Relaxed structures from a DFT study of Ta(HBr)NBr3 adsorbed on N-terminated ε-TaN(10-11)

They can include metastable forms and reference structures, such as a clean host or a free molecule. Learned potentials proposed many of the starting structures, and made any amorphous part.

A slab (Br4HN49Ta49), relaxed in rev-vdW-DF2 with the first 56 atoms held:
103
Lattice="10.7408 0 0 0 10.4199 0 0 0 27.5" pbc="T T F"
N 3.712 1.023 6
N 9.083 3.628 6
N 3.712 6.233 6
N 9.083 8.838 6
Ta 5.541 0 6.553
Ta 0.17 2.605 6.553
Ta 5.541 5.21 6.553
Ta 0.17 7.815 6.553
Ta 2.224 0 6.961
N 7.594 0.559 6.961
Ta 7.594 2.605 6.961
N 2.224 3.164 6.961
Ta 2.224 5.21 6.961
N 7.594 5.769 6.961
Ta 7.594 7.815 6.961
N 2.224 8.374 6.961
Ta 9.648 0 7.369
Ta 4.277 2.605 7.369
Ta 9.648 5.21 7.369
Ta 4.277 7.815 7.369
N 0.735 1.023 7.922
N 6.106 3.628 7.922
N 0.735 6.233 7.922
N 6.106 8.838 7.922
N 5.292 1.023 8.447
N 10.662 3.628 8.447
N 5.292 6.233 8.447
N 10.662 8.838 8.447
Ta 7.12 0 9
Ta 1.75 2.605 9
Ta 7.12 5.21 9
Ta 1.75 7.815 9
Ta 3.803 0 9.408
N 9.174 0.559 9.408
Ta 9.174 2.605 9.408
N 3.803 3.164 9.408
Ta 3.803 5.21 9.408
N 9.174 5.769 9.408
Ta 9.174 7.815 9.408
N 3.803 8.374 9.408
Ta 0.486 0 9.816
Ta 5.857 2.605 9.816
Ta 0.486 5.21 9.816
Ta 5.857 7.815 9.816
N 2.315 1.023 10.369
N 7.685 3.628 10.369
N 2.315 6.233 10.369
N 7.685 8.838 10.369
N 6.872 1.023 10.894
N 1.501 3.628 10.894
N 6.872 6.233 10.894
N 1.501 8.838 10.894
Ta 8.7 0 11.447
Ta 3.33 2.605 11.447
Ta 8.7 5.21 11.447
Ta 3.33 7.815 11.447
N 5.381 3.157 11.847
Ta 5.386 5.2 11.848
N 0.011 0.541 11.861
Ta 0.027 2.583 11.855
N 0.002 5.762 11.863
Ta 0.008 7.807 11.854
N 5.38 8.363 11.861
Ta 5.385 10.409 11.851
Ta 2.069 5.205 12.238
Ta 2.06 0.001 12.275
Ta 7.435 2.61 12.265
Ta 7.435 7.816 12.276
N 3.895 1.034 12.782
N 9.278 3.615 12.812
N 3.903 6.23 12.801
N 9.257 8.838 12.815
N 8.403 0.989 13.344
N 3.054 3.629 13.344
N 8.406 6.201 13.403
N 3.072 8.819 13.39
Ta 4.957 2.598 13.917
Ta 4.96 7.768 13.925
Ta 10.312 10.391 13.931
Ta 10.327 5.192 13.984
Ta 6.851 0.011 14.247
Ta 1.521 2.596 14.246
Ta 6.814 5.165 14.245
N 1.601 5.801 14.168
Ta 1.498 7.801 14.203
N 1.615 0.586 14.315
N 6.992 3.169 14.313
N 6.942 8.414 14.28
Ta 3.665 0.111 14.648
Ta 9.068 2.587 14.606
Ta 3.624 5.227 14.696
Ta 8.967 7.854 14.704
N 5.389 1.006 15.136
N 0.015 3.5 15.138
N 5.344 6.113 15.142
N 0.03 8.821 15.256
H 9.829 1.029 15.478
N 9.932 6.254 15.734
Br 4.091 8.762 16.47
Ta 0.228 7.469 16.76
Br 2.403 5.584 17.053
Br 8.479 8.53 17.237
Br 0.891 8.053 19.108

A slab (Br4HN49Ta49), relaxed in rev-vdW-DF2 with the first 56 atoms held:
103
Lattice="10.7408 0 0 0 10.4199 0 0 0 27.5" pbc="T T F"
N 3.712 1.023 6
N 9.083 3.628 6
N 3.712 6.233 6
N 9.083 8.838 6
Ta 5.541 0 6.553
Ta 0.17 2.605 6.553
Ta 5.541 5.21 6.553
Ta 0.17 7.815 6.553
Ta 2.224 0 6.961
N 7.594 0.559 6.961
Ta 7.594 2.605 6.961
N 2.224 3.164 6.961
Ta 2.224 5.21 6.961
N 7.594 5.769 6.961
Ta 7.594 7.815 6.961
N 2.224 8.374 6.961
Ta 9.648 0 7.369
Ta 4.277 2.605 7.369
Ta 9.648 5.21 7.369
Ta 4.277 7.815 7.369
N 0.735 1.023 7.922
N 6.106 3.628 7.922
N 0.735 6.233 7.922
N 6.106 8.838 7.922
N 5.292 1.023 8.447
N 10.662 3.628 8.447
N 5.292 6.233 8.447
N 10.662 8.838 8.447
Ta 7.12 0 9
Ta 1.75 2.605 9
Ta 7.12 5.21 9
Ta 1.75 7.815 9
Ta 3.803 0 9.408
N 9.174 0.559 9.408
Ta 9.174 2.605 9.408
N 3.803 3.164 9.408
Ta 3.803 5.21 9.408
N 9.174 5.769 9.408
Ta 9.174 7.815 9.408
N 3.803 8.374 9.408
Ta 0.486 0 9.816
Ta 5.857 2.605 9.816
Ta 0.486 5.21 9.816
Ta 5.857 7.815 9.816
N 2.315 1.023 10.369
N 7.685 3.628 10.369
N 2.315 6.233 10.369
N 7.685 8.838 10.369
N 6.872 1.023 10.894
N 1.501 3.628 10.894
N 6.872 6.233 10.894
N 1.501 8.838 10.894
Ta 8.7 0 11.447
Ta 3.33 2.605 11.447
Ta 8.7 5.21 11.447
Ta 3.33 7.815 11.447
Ta 0.015 2.594 11.847
N 5.386 8.369 11.849
N 0.016 0.55 11.856
N 5.379 3.156 11.857
Ta 5.386 5.197 11.854
N 0.002 5.763 11.862
Ta 0.011 7.805 11.851
Ta 5.38 10.414 11.857
Ta 2.073 5.199 12.243
Ta 2.076 0.01 12.267
Ta 7.432 2.604 12.264
Ta 7.45 7.818 12.274
N 3.896 1.033 12.803
N 9.274 3.625 12.811
N 3.898 6.233 12.798
N 9.262 8.836 12.813
N 8.405 0.998 13.316
N 3.054 3.616 13.354
N 8.41 6.204 13.424
N 3.073 8.823 13.353
Ta 10.336 0.025 13.92
Ta 4.963 2.596 13.938
Ta 4.991 7.812 13.905
Ta 10.346 5.2 13.973
N 1.613 5.781 14.188
Ta 1.514 7.8 14.192
Ta 6.852 0.012 14.255
N 1.607 0.613 14.264
Ta 1.494 2.599 14.252
N 6.984 3.174 14.321
Ta 6.804 5.181 14.257
N 6.973 8.42 14.293
Ta 9.093 2.589 14.602
Ta 3.697 0.008 14.691
Ta 3.648 5.264 14.675
Ta 8.994 7.877 14.694
N 5.359 0.964 15.167
N 10.729 3.504 15.171
N 5.348 6.189 15.15
N 0.04 8.862 15.192
N 10.052 6.304 15.748
Ta 0.309 7.543 16.718
Br 2.759 9.47 16.961
Br 2.446 5.803 17.116
Br 8.633 8.666 17.312
Br 0.439 7.351 19.513
H 1.763 6.775 19.68

A slab (Br4HN49Ta49), relaxed in rev-vdW-DF2 with the first 56 atoms held:
103
Lattice="10.7408 0 0 0 10.4199 0 0 0 27.5" pbc="T T F"
N 3.712 1.023 6
N 9.083 3.628 6
N 3.712 6.233 6
N 9.083 8.838 6
Ta 5.541 0 6.553
Ta 0.17 2.605 6.553
Ta 5.541 5.21 6.553
Ta 0.17 7.815 6.553
Ta 2.224 0 6.961
N 7.594 0.559 6.961
Ta 7.594 2.605 6.961
N 2.224 3.164 6.961
Ta 2.224 5.21 6.961
N 7.594 5.769 6.961
Ta 7.594 7.815 6.961
N 2.224 8.374 6.961
Ta 9.648 0 7.369
Ta 4.277 2.605 7.369
Ta 9.648 5.21 7.369
Ta 4.277 7.815 7.369
N 0.735 1.023 7.922
N 6.106 3.628 7.922
N 0.735 6.233 7.922
N 6.106 8.838 7.922
N 5.292 1.023 8.447
N 10.662 3.628 8.447
N 5.292 6.233 8.447
N 10.662 8.838 8.447
Ta 7.12 0 9
Ta 1.75 2.605 9
Ta 7.12 5.21 9
Ta 1.75 7.815 9
Ta 3.803 0 9.408
N 9.174 0.559 9.408
Ta 9.174 2.605 9.408
N 3.803 3.164 9.408
Ta 3.803 5.21 9.408
N 9.174 5.769 9.408
Ta 9.174 7.815 9.408
N 3.803 8.374 9.408
Ta 0.486 0 9.816
Ta 5.857 2.605 9.816
Ta 0.486 5.21 9.816
Ta 5.857 7.815 9.816
N 2.315 1.023 10.369
N 7.685 3.628 10.369
N 2.315 6.233 10.369
N 7.685 8.838 10.369
N 6.872 1.023 10.894
N 1.501 3.628 10.894
N 6.872 6.233 10.894
N 1.501 8.838 10.894
Ta 8.7 0 11.447
Ta 3.33 2.605 11.447
Ta 8.7 5.21 11.447
Ta 3.33 7.815 11.447
Ta 0.012 2.599 11.844
Ta 5.399 5.187 11.847
N 5.382 8.372 11.844
N 0.017 0.556 11.852
N 5.382 3.147 11.857
N 0.001 5.767 11.872
Ta 0.012 7.809 11.867
Ta 5.379 10.414 11.854
Ta 2.066 0 12.272
Ta 7.436 2.607 12.263
Ta 2.065 5.2 12.258
Ta 7.445 7.818 12.262
N 3.892 1.025 12.802
N 9.277 3.633 12.811
N 3.91 6.221 12.778
N 9.258 8.849 12.798
N 8.4 1.008 13.314
N 3.05 3.604 13.318
N 8.422 6.218 13.41
N 3.046 8.784 13.364
Ta 10.326 0.069 13.917
Ta 4.967 2.602 13.938
Ta 4.983 7.823 13.893
Ta 10.36 5.215 14.004
Ta 6.85 0.018 14.254
N 1.611 0.618 14.286
Ta 1.504 2.61 14.262
N 6.992 3.176 14.32
Ta 6.836 5.181 14.262
N 1.68 5.772 14.284
Ta 1.474 7.778 14.279
N 6.96 8.428 14.259
Ta 9.098 2.608 14.601
Ta 3.745 5.217 14.577
Ta 3.7 10.412 14.643
Ta 8.978 7.89 14.675
N 5.349 0.958 15.164
N 0.006 3.527 15.176
N 5.365 6.201 15.153
N 10.693 8.982 15.236
N 10.233 6.425 15.716
Br 2.767 8.714 16.666
Ta 0.041 7.812 16.871
Br 8.262 8.274 17.261
Br 0.042 0.463 17.986
Br 0.814 6.899 19.078
H 0.296 0.225 19.388
